Relaxed structures: P63mc AlN(10-10) on Fm-3m CsF(100)

6 cells of AlN(10-10) on 5 of CsF(100), with [1-210] along [001]; the film is strained by −0.3% and −4.1% in the plane and +1.4% along its normal. The learned potential PET-MAD placed the film on the substrate, for up to three pairs of terminations. DFT then relaxed up to 6 Å on each side of the interface, with the rest of the substrate held and the rest of the film rigid, and the same atoms of each slab alone.

The interface (84 Al, 35 Cs, 35 F and 84 N atoms), relaxed in r2SCAN+rVV10:
238
Lattice="4.2077 4.2077 0 -12.6233 8.4155 0 0 0 51.84" pbc="T T F"
Cs -0.002 0.001 6.785
Cs -4.21 4.209 6.785
Cs -0.002 4.209 6.785
Cs -8.418 8.417 6.785
Cs -4.21 8.417 6.785
F -2.109 2.104 6.896
F 2.099 2.104 6.896
F -6.317 6.312 6.896
F -2.109 6.312 6.896
F -6.317 10.52 6.896
F -0.001 0.008 9.729
F -4.209 4.216 9.729
F -0.001 4.216 9.729
F -8.417 8.424 9.729
F -4.209 8.424 9.729
Cs -2.097 2.112 9.799
Cs 2.111 2.112 9.799
Cs -6.305 6.32 9.799
Cs -2.097 6.32 9.799
Cs -6.305 10.527 9.799
Cs 0 0 12.788
F -2.104 2.104 12.788
F 2.104 2.104 12.788
Cs -4.208 4.208 12.788
Cs 0 4.208 12.788
F -6.312 6.312 12.788
F -2.104 6.312 12.788
Cs -8.415 8.415 12.788
Cs -4.208 8.415 12.788
F -6.312 10.519 12.788
F 0 0 15.763
Cs -2.104 2.104 15.763
Cs 2.104 2.104 15.763
F -4.208 4.208 15.763
F 0 4.208 15.763
Cs -6.312 6.312 15.763
Cs -2.104 6.312 15.763
F -8.415 8.415 15.763
F -4.208 8.415 15.763
Cs -6.312 10.519 15.763
Cs 0 0 18.738
F -2.104 2.104 18.738
F 2.104 2.104 18.738
Cs -4.208 4.208 18.738
Cs 0 4.208 18.738
F -6.312 6.312 18.738
F -2.104 6.312 18.738
Cs -8.415 8.415 18.738
Cs -4.208 8.415 18.738
F -6.312 10.519 18.738
F 4.189 4.209 21.641
Cs -10.48 10.475 21.647
F -4.111 4.08 21.718
Cs -6.282 6.262 21.709
F -8.345 8.403 21.713
F -4.25 8.441 21.659
Cs -6.317 10.57 21.675
Cs -2.062 2.075 21.755
Cs -2.17 6.346 21.793
F -0.031 4.259 22.043
F -10.4 10.06 24.31
F -6.313 6.2 24.42
Cs -4.792 8.784 24.825
Cs -8.528 12.494 24.902
Cs 0.502 3.65 25.108
Cs -4.453 3.975 25.167
Cs -8.311 8.194 25.152
F -1.704 2.109 26.084
F -2.829 7.66 26.224
F -6.473 11.118 26.155
N 2.492 2.511 27.743
Al -1.888 2.601 27.801
N -3.126 3.906 27.779
N -0.978 5.994 27.784
N -6.612 7.411 27.75
Al -10.956 7.48 27.831
N -12.209 8.772 27.766
N -4.488 9.483 27.775
Al -3.222 8.204 27.851
Al -5.391 6.184 28.108
Al 0.209 4.778 28.205
Al -8.924 9.704 28.157
Al 1.021 1.825 28.624
Al -2.479 5.355 28.637
Al -8.077 6.735 28.64
Al -5.953 8.871 28.65
N -0.333 3.14 28.697
Al -4.56 3.265 28.68
Al 3.159 3.969 28.653
N -5.911 4.575 28.739
N -9.425 8.066 28.707
N 1.828 5.296 28.761
N -3.792 6.696 28.759
N -7.303 10.189 28.76
N -4.155 2.833 30.507
Al -0.749 3.587 30.539
N -2.05 4.936 30.488
Al -6.35 5.008 30.546
N -7.665 6.346 30.49
N -5.563 8.446 30.496
Al -9.857 8.502 30.536
N -11.171 9.847 30.476
N -9.068 11.946 30.493
Al 1.388 5.726 30.564
Al -4.228 7.13 30.552
Al -7.732 10.629 30.557
Al -0.008 0.787 31.434
Al 2.086 2.894 31.432
Al -3.523 4.31 31.437
Al -1.417 6.4 31.439
Al -7.03 7.81 31.436
Al -4.921 9.909 31.436
N -1.342 2.119 31.477
N 0.744 4.227 31.451
N -4.861 5.639 31.462
N -10.464 7.035 31.472
N -2.748 7.738 31.473
N -8.374 9.14 31.458
Al -1.775 2.552 33.245
N -3.106 3.883 33.229
Al 0.329 4.656 33.245
N -1.002 5.987 33.229
Al -5.282 6.059 33.245
N -6.613 7.39 33.229
Al -10.892 7.462 33.245
Al -3.178 8.163 33.245
N -12.223 8.792 33.229
N -4.509 9.494 33.229
Al -8.788 9.565 33.245
N -10.119 10.896 33.229
Al 1.03 1.85 34.173
N -0.301 3.182 34.189
Al -4.58 3.253 34.173
Al 3.134 3.954 34.173
N -5.911 4.585 34.189
N 1.803 5.286 34.189
Al -2.476 5.357 34.173
N -3.807 6.689 34.189
Al -8.087 6.76 34.173
N -9.418 8.091 34.189
Al -5.983 8.863 34.173
N -7.314 10.195 34.189
N -4.158 2.831 35.951
Al -0.723 3.604 35.968
N -2.054 4.935 35.951
Al -6.334 5.007 35.968
Al 1.381 5.708 35.968
N -7.665 6.338 35.951
Al -4.23 7.111 35.968
N -5.561 8.442 35.951
Al -9.84 8.514 35.968
N -11.171 9.844 35.951
Al -7.736 10.617 35.968
N -9.067 11.948 35.951
Al -0.022 0.799 36.895
N -1.353 2.13 36.911
Al 2.082 2.902 36.895
N 0.751 4.234 36.911
Al -3.528 4.305 36.895
N -4.859 5.637 36.911
Al -1.424 6.409 36.895
N -10.47 7.039 36.911
N -2.756 7.741 36.911
Al -7.035 7.811 36.895
N -8.366 9.143 36.911
Al -4.931 9.915 36.895
Al -1.775 2.552 38.691
N -3.106 3.883 38.674
Al 0.329 4.656 38.691
N -1.002 5.987 38.674
Al -5.282 6.059 38.691
N -6.613 7.39 38.674
Al -10.892 7.462 38.691
Al -3.178 8.163 38.691
N -12.223 8.792 38.674
N -4.509 9.494 38.674
Al -8.788 9.565 38.691
N -10.119 10.896 38.674
Al 1.03 1.85 39.618
N -0.301 3.182 39.634
Al -4.58 3.253 39.618
Al 3.134 3.954 39.618
N -5.911 4.585 39.634
N 1.803 5.286 39.634
Al -2.476 5.357 39.618
N -3.807 6.689 39.634
Al -8.087 6.76 39.618
N -9.418 8.091 39.634
Al -5.983 8.863 39.618
N -7.314 10.195 39.634
N -4.154 2.826 41.397
Al -0.717 3.597 41.419
N -2.05 4.93 41.397
Al -6.327 5 41.419
Al 1.387 5.701 41.419
N -7.661 6.332 41.397
Al -4.223 7.104 41.419
N -5.557 8.436 41.397
Al -9.834 8.507 41.419
N -11.167 9.839 41.397
Al -7.73 10.61 41.419
N -9.063 11.943 41.397
Al -0.033 0.809 42.299
Al 2.071 2.913 42.299
Al -3.539 4.316 42.299
Al -1.436 6.419 42.299
Al -7.046 7.822 42.299
Al -4.942 9.926 42.299
N -1.354 2.131 42.354
N 0.749 4.235 42.354
N -4.861 5.637 42.354
N -10.471 7.04 42.354
N -2.757 7.741 42.354
N -8.367 9.144 42.354
N -3.089 3.863 44.124
N -0.985 5.967 44.124
N -6.595 7.37 44.124
N -12.206 8.772 44.124
N -4.491 9.474 44.124
N -10.102 10.876 44.124
Al -1.759 2.533 44.212
Al 0.345 4.637 44.212
Al -5.266 6.04 44.212
Al -10.876 7.442 44.212
Al -3.162 8.144 44.212
Al -8.772 9.546 44.212
Al 0.936 1.942 44.826
Al -4.674 3.345 44.826
Al 3.04 4.046 44.826
Al -2.57 5.449 44.826
Al -8.18 6.851 44.826
Al -6.077 8.955 44.826
N -0.292 3.169 45.049
N -5.903 4.571 45.049
N 1.811 5.273 45.049
N -3.799 6.675 45.049
N -9.409 8.078 45.049
N -7.305 10.182 45.049

The strained slab of P63mc AlN(10-10) alone (84 Al and 84 N atoms), relaxed in r2SCAN+rVV10:
168
Lattice="4.2077 4.2077 0 -12.6233 8.4155 0 0 0 30.24" pbc="T T F"
N -3.088 3.861 6.484
N -0.985 5.965 6.484
N -6.595 7.367 6.484
N -12.205 8.77 6.484
N -4.491 9.471 6.484
N -10.101 10.874 6.485
Al -1.862 2.635 6.717
Al 0.242 4.738 6.717
Al -5.368 6.141 6.717
Al -10.979 7.544 6.717
Al -3.264 8.245 6.717
Al -8.875 9.648 6.717
Al 1.055 1.821 7.323
Al -4.555 3.224 7.323
Al 3.159 3.925 7.323
Al -2.451 5.328 7.323
Al -8.062 6.73 7.323
Al -5.958 8.834 7.323
N -0.275 3.151 7.424
N -5.885 4.554 7.423
N 1.829 5.255 7.424
N -3.781 6.658 7.423
N -9.392 8.06 7.424
N -7.288 10.164 7.424
N -4.151 2.821 9.186
Al -0.724 3.602 9.242
N -2.047 4.925 9.186
Al -6.335 5.004 9.242
Al 1.38 5.705 9.242
N -7.658 6.327 9.186
Al -4.231 7.108 9.242
N -5.554 8.431 9.186
Al -9.841 8.51 9.242
N -11.164 9.834 9.186
Al -7.737 10.614 9.242
N -9.06 11.938 9.186
Al -0.007 0.78 10.123
Al 2.097 2.884 10.123
Al -3.513 4.287 10.123
Al -1.409 6.391 10.123
Al -7.019 7.793 10.123
Al -4.916 9.897 10.123
N -1.342 2.115 10.154
N 0.762 4.219 10.154
N -4.848 5.622 10.154
N -10.459 7.024 10.154
N -2.744 7.726 10.154
N -8.355 9.128 10.154
Al -1.767 2.542 11.934
N -3.098 3.872 11.917
Al 0.337 4.646 11.934
Al -5.274 6.048 11.934
N -0.994 5.976 11.917
N -6.605 7.379 11.917
Al -10.884 7.451 11.934
Al -3.17 8.152 11.934
N -12.215 8.781 11.917
N -4.501 9.483 11.917
Al -8.78 9.555 11.934
N -10.111 10.885 11.917
Al 1.038 1.84 12.861
Al -4.572 3.242 12.861
N -0.293 3.171 12.877
Al 3.142 3.943 12.861
N -5.903 4.574 12.877
Al -2.468 5.346 12.861
N 1.811 5.275 12.877
Al -8.079 6.749 12.861
N -3.8 6.678 12.877
N -9.41 8.081 12.877
Al -5.975 8.853 12.861
N -7.306 10.184 12.877
N -4.15 2.82 14.64
N -2.046 4.924 14.64
N -7.657 6.327 14.64
N -5.553 8.431 14.64
N -11.163 9.833 14.64
N -9.059 11.937 14.64
Al -0.715 3.594 14.657
Al -6.326 4.996 14.657
Al 1.389 5.697 14.657
Al -4.222 7.1 14.657
Al -9.832 8.503 14.657
Al -7.728 10.606 14.657
Al -0.014 0.788 15.584
N -1.345 2.119 15.6
Al 2.09 2.892 15.584
N 0.759 4.223 15.6
Al -3.52 4.294 15.584
N -4.851 5.626 15.6
Al -1.416 6.398 15.584
N -10.462 7.028 15.6
N -2.748 7.73 15.6
Al -7.027 7.801 15.584
N -8.358 9.132 15.6
Al -4.923 9.905 15.584
Al -1.767 2.542 17.379
N -3.098 3.872 17.363
Al 0.337 4.646 17.379
Al -5.274 6.048 17.379
N -0.994 5.976 17.363
N -6.605 7.379 17.363
Al -10.884 7.451 17.379
Al -3.17 8.152 17.379
N -12.215 8.781 17.363
N -4.501 9.483 17.363
Al -8.78 9.555 17.379
N -10.111 10.885 17.363
Al 1.038 1.84 18.307
Al -4.572 3.242 18.307
N -0.293 3.171 18.323
Al 3.142 3.943 18.307
N -5.903 4.574 18.323
Al -2.468 5.346 18.307
N 1.811 5.275 18.323
Al -8.079 6.749 18.307
N -3.8 6.678 18.323
N -9.41 8.081 18.323
Al -5.975 8.853 18.307
N -7.306 10.184 18.323
N -4.146 2.815 20.086
Al -0.709 3.586 20.108
N -2.042 4.919 20.086
Al -6.319 4.989 20.108
Al 1.395 5.69 20.108
N -7.653 6.322 20.086
Al -4.215 7.093 20.108
N -5.549 8.425 20.086
Al -9.826 8.496 20.108
N -11.159 9.828 20.086
Al -7.722 10.599 20.108
N -9.055 11.932 20.086
Al -0.025 0.798 20.988
N -1.346 2.12 21.043
Al 2.079 2.902 20.988
N 0.758 4.224 21.043
Al -3.531 4.305 20.988
N -4.853 5.627 21.043
Al -1.427 6.408 20.988
N -10.463 7.029 21.043
N -2.749 7.73 21.043
Al -7.038 7.811 20.988
N -8.359 9.133 21.043
Al -4.934 9.915 20.988
N -3.081 3.852 22.813
N -0.977 5.956 22.813
N -6.587 7.359 22.813
N -12.198 8.761 22.813
N -4.483 9.463 22.813
N -10.094 10.865 22.813
Al -1.751 2.522 22.901
Al 0.353 4.626 22.901
Al -5.258 6.029 22.901
Al -10.868 7.431 22.901
Al -3.154 8.133 22.901
Al -8.764 9.535 22.901
Al 0.944 1.931 23.515
Al -4.666 3.334 23.515
Al 3.048 4.035 23.515
Al -2.562 5.438 23.515
Al -8.172 6.84 23.515
Al -6.069 8.944 23.515
N -0.284 3.158 23.737
N -5.895 4.56 23.737
N 1.819 5.262 23.737
N -3.791 6.664 23.737
N -9.401 8.067 23.737
N -7.297 10.171 23.737
